Relaxed structures: Pnnm CaCl2(010) on Fd-3m Ge(100)

2 cells of CaCl2(010) on 3 of Ge(100), with [001] along [011]; the film is strained by −3.3% and −3.4% in the plane and +4.1% along its normal. The learned potential PET-MAD placed the film on the substrate, for up to three pairs of terminations. DFT then relaxed up to 6 Å on each side of the interface, with the rest of the substrate held and the rest of the film rigid, and the same atoms of each slab alone.

The interface (12 Ca, 24 Cl, 48 Ge and 6 H atoms), relaxed in r2SCAN+rVV10:
90
Lattice="4.0008 0 0 0 12.0024 0 0 0 57.6" pbc="T T F"
H 1.194 2.016 7.298
H 2.812 2.007 7.303
H 1.194 6.016 7.298
H 2.812 6.008 7.303
H 1.194 10.017 7.298
H 2.812 10.009 7.303
Ge 0.005 2.009 8.243
Ge 0.005 6.01 8.243
Ge 0.005 10.011 8.243
Ge 0.003 0.008 9.62
Ge 0.003 4.009 9.62
Ge 0.003 8.01 9.62
Ge 2.004 0.005 11.029
Ge 2.004 4.005 11.029
Ge 2.004 8.006 11.029
Ge 2.001 2.004 12.45
Ge 2.001 6.005 12.45
Ge 2.001 10.006 12.45
Ge 0 2 13.867
Ge 0 6.001 13.867
Ge 0 10.002 13.867
Ge 0 0 15.281
Ge 0 4.001 15.281
Ge 0 8.002 15.281
Ge 2 0 16.696
Ge 2 4.001 16.696
Ge 2 8.002 16.696
Ge 2 2 18.11
Ge 2 6.001 18.11
Ge 2 10.002 18.11
Ge 0 2 19.525
Ge 0 6.001 19.525
Ge 0 10.002 19.525
Ge 0 0 20.939
Ge 0 4.001 20.939
Ge 0 8.002 20.939
Ge 2 0 22.354
Ge 2 4.001 22.354
Ge 2 8.002 22.354
Ge 2 2 23.768
Ge 2 6.001 23.768
Ge 2 10.002 23.768
Ge 4 1.984 25.209
Ge 3.995 6.001 25.198
Ge 0.018 10.036 25.172
Ge 3.826 4.001 26.64
Ge 3.997 8.024 26.562
Ge 0.065 11.995 26.648
Ge 2.009 8.219 27.977
Ge 2.079 11.929 28.089
Ge 1.783 3.938 28.162
Ge 2.567 6.113 29.132
Ge 2.723 1.961 29.363
Ge 2.063 10.012 29.657
Cl 1.565 6.825 31.396
Cl 1.462 0.985 31.475
Ca 3.568 8.65 32.104
Ca 3.481 2.519 32.383
Cl 1.482 4.047 33.331
Cl 1.552 9.972 33.406
Cl 3.529 7.073 34.458
Cl 3.516 1.087 34.636
Ca 1.523 5.636 35.588
Ca 1.517 11.569 35.624
Cl 3.52 4.156 36.719
Cl 3.52 10.157 36.719
Cl 1.519 1.153 37.844
Cl 1.519 7.155 37.844
Ca 3.518 2.592 38.963
Ca 3.518 8.594 38.963
Cl 1.518 4.033 40.083
Cl 1.518 10.034 40.083
Cl 3.518 1.034 41.214
Cl 3.518 7.035 41.214
Ca 1.519 5.595 42.332
Ca 1.519 11.596 42.332
Cl 3.52 4.156 43.453
Cl 3.52 10.157 43.453
Cl 1.519 1.153 44.578
Cl 1.519 7.155 44.578
Ca 3.519 2.597 45.689
Ca 3.519 8.598 45.689
Cl 1.519 4.138 46.689
Cl 1.519 10.14 46.689
Cl 3.522 1.199 48.031
Cl 3.522 7.2 48.031
Ca 1.521 5.559 48.987
Ca 1.521 11.56 48.987
Cl 3.521 4.512 50.336
Cl 3.521 10.514 50.336

The strained slab of Pnnm CaCl2(010) alone (12 Ca and 24 Cl atoms), relaxed in r2SCAN+rVV10:
36
Lattice="4.0008 0 0 0 12.0024 0 0 0 33.6" pbc="T T F"
Cl 1.502 1.522 7.112
Cl 1.502 7.523 7.112
Ca 3.503 2.569 8.46
Ca 3.503 8.57 8.46
Cl 1.503 4.211 9.417
Cl 1.503 10.212 9.417
Cl 3.501 1.15 10.76
Cl 3.501 7.152 10.76
Ca 1.5 5.609 11.758
Ca 1.5 11.61 11.758
Cl 3.501 4.167 12.871
Cl 3.501 10.169 12.871
Cl 1.5 1.164 13.996
Cl 1.5 7.166 13.996
Ca 3.5 2.604 15.115
Ca 3.5 8.605 15.115
Cl 1.499 4.044 16.235
Cl 1.499 10.045 16.235
Cl 3.5 1.045 17.365
Cl 3.5 7.047 17.365
Ca 1.501 5.606 18.483
Ca 1.501 11.607 18.483
Cl 3.501 4.167 19.605
Cl 3.501 10.169 19.605
Cl 1.5 1.164 20.73
Cl 1.5 7.166 20.73
Ca 3.5 2.608 21.841
Ca 3.5 8.609 21.841
Cl 1.5 4.15 22.841
Cl 1.5 10.151 22.841
Cl 3.503 1.21 24.183
Cl 3.503 7.211 24.183
Ca 1.503 5.57 25.139
Ca 1.503 11.571 25.139
Cl 3.503 4.523 26.488
Cl 3.503 10.525 26.488
